Relaxed surfaces of TeSc2O2 (P-3m1)

Miller indices refer to the conventional cell with roughly a = 3.7 Å, c = 6.9 Å. A slab's termination, or an adsorbate's site, needn't be the most stable one. Unless it was free, the lattice is the bulk crystal's, which may come from another functional.

A (01-11) slab (10 O, 10 Sc and 5 Te atoms), relaxed in r2SCAN:
25
Lattice="3.6598 0 0 -1.8299 7.5436 0 0 0 28.0507" pbc="T T F"
O 1.83 4.287 7.74
Te 0 0.083 7.798
Sc 0 5.117 8.276
Sc 1.83 2.409 8.522
O 0 3.218 9.265
O 0 5.659 10.31
Sc 1.83 6.516 11.034
Te 1.83 1.275 11.156
Sc 0 3.742 11.257
O 1.83 4.604 11.964
O 1.83 6.954 13.199
Sc 1.83 0.26 13.962
Te 0 2.663 14.025
Sc 1.83 5.066 14.088
O 0 5.916 14.852
O 1.83 0.722 16.087
Sc 0 1.585 16.793
Te 1.83 4.052 16.895
Sc 0 6.354 17.017
O 1.83 7.211 17.741
O 0 2.108 18.786
Sc 1.83 2.918 19.529
Sc 0 0.21 19.775
O 1.83 1.04 20.31
Te 0 5.243 20.253

A (01-12) slab (24 O, 24 Sc and 12 Te atoms), relaxed in r2SCAN:
60
Lattice="7.3196 0 0 0 9.3297 0 0 0 28.8533" pbc="T T F"
Te 0 8.832 7.169
O 0 5.689 7.993
O 3.66 6.12 7.998
Sc 1.723 6.809 8.259
Sc 5.597 6.809 8.259
Te 1.881 2.078 9.375
Te 5.439 2.078 9.375
Sc 0 4.332 9.415
Sc 3.66 4.515 9.361
O 1.824 5.441 9.822
O 5.496 5.441 9.822
O 1.913 8.122 9.952
O 5.407 8.122 9.952
Sc 0 9.187 10.202
Sc 3.66 9.213 10.457
Sc 1.834 6.643 11.49
Sc 5.486 6.643 11.49
O 0 7.66 11.79
O 3.66 7.672 11.92
O 0 0.957 12.181
O 3.66 0.963 12.24
Te 0 4.244 12.244
Te 3.66 4.23 12.186
Sc 1.809 2.003 12.695
Sc 5.511 2.003 12.695
Sc 0 8.793 13.646
Sc 3.66 8.792 13.734
O 1.818 0.496 14.125
O 5.501 0.496 14.125
Te 1.823 6.46 14.427
Te 5.496 6.46 14.427
O 1.818 3.095 14.729
O 5.501 3.095 14.729
Sc 3.66 4.129 15.12
Sc 0 4.128 15.207
Sc 1.809 1.588 16.158
Sc 5.511 1.588 16.158
O 3.66 2.628 16.614
Te 0 8.677 16.609
O 0 2.635 16.672
Te 3.66 8.69 16.667
O 3.66 5.249 16.933
O 0 5.261 17.063
Sc 1.834 6.277 17.363
Sc 5.486 6.277 17.363
Sc 3.66 3.708 18.396
Sc 0 3.734 18.651
O 1.913 4.799 18.901
O 5.407 4.799 18.901
O 1.824 7.48 19.031
O 5.496 7.48 19.031
Sc 0 8.588 19.438
Te 1.881 1.514 19.479
Te 5.439 1.514 19.479
Sc 3.66 8.406 19.492
Sc 1.723 6.112 20.595
Sc 5.597 6.112 20.595
O 3.66 6.801 20.856
O 0 7.232 20.861
Te 0 4.088 21.685

A (10-10) slab (20 O, 20 Sc and 10 Te atoms), relaxed in r2SCAN:
50
Lattice="6.8455 0 0 0 7.3196 0 0 0 30.7474" pbc="T T F"
Te 1.435 0 6.616
Sc 2.28 1.676 8.671
Sc 2.28 5.642 8.671
O 4.256 1.805 8.819
O 4.256 5.514 8.819
O 2.524 3.66 9.539
Sc 4.62 3.659 9.62
Sc 4.733 0 9.658
O 2.625 0 9.791
Te 0.022 1.845 10.479
Te 0.022 5.474 10.478
Sc 2.101 3.66 11.649
O 4.21 3.66 11.684
Sc 2.127 -0.001 11.78
O 4.267 0 11.792
Sc 4.702 1.837 12.739
Sc 4.703 5.483 12.737
O 2.597 1.846 12.762
O 2.598 5.474 12.763
Te 6.832 3.661 13.758
Te -0.001 7.318 13.785
Sc 2.139 1.835 14.85
O 4.241 1.83 14.852
Sc 2.135 5.484 14.852
O 4.244 5.489 14.853
O 2.605 0 15.896
O 2.602 3.66 15.894
Sc 4.71 3.665 15.895
Sc 4.707 7.314 15.897
Te 0.001 1.832 16.963
Te 0.013 5.488 16.99
Sc 2.142 3.667 18.01
O 4.247 3.676 17.984
Sc 2.143 7.313 18.008
O 4.248 7.304 17.986
O 2.578 1.83 18.956
Sc 4.718 1.83 18.968
O 2.635 5.49 19.063
Sc 4.745 5.49 19.098
Te 6.824 3.676 20.27
Te 6.823 7.305 20.268
O 4.221 1.83 20.956
Sc 2.112 1.83 21.09
Sc 2.225 5.49 21.127
O 4.322 5.49 21.209
O 2.59 0.025 21.928
O 2.59 3.635 21.928
Sc 4.566 0.154 22.076
Sc 4.566 3.507 22.077
Te 5.41 1.83 24.131

A (0001) slab (8 O, 8 Sc and 4 Te atoms), relaxed in r2SCAN:
20
Lattice="3.6598 0 0 0 6.339 0 0 0 28.591" pbc="T T F"
Te 0 0.144 7.529
Sc 1.83 5.45 9.475
Sc 0 2.035 9.715
O 0 4.077 9.899
O 1.83 1.173 10.144
O 1.83 5.288 11.607
O 0 2.106 11.787
Sc 0 4.228 12.053
Sc 1.83 1.054 12.249
Te 1.83 3.216 14.289
Te 0 6.293 14.302
Sc 0 2.116 16.342
Sc 1.83 5.28 16.538
O 1.83 1.063 16.804
O 0 4.221 16.983
O 0 1.996 18.447
O 1.83 5.432 18.692
Sc 1.83 1.134 18.876
Sc 0 4.059 19.116
Te 1.83 3.025 21.062
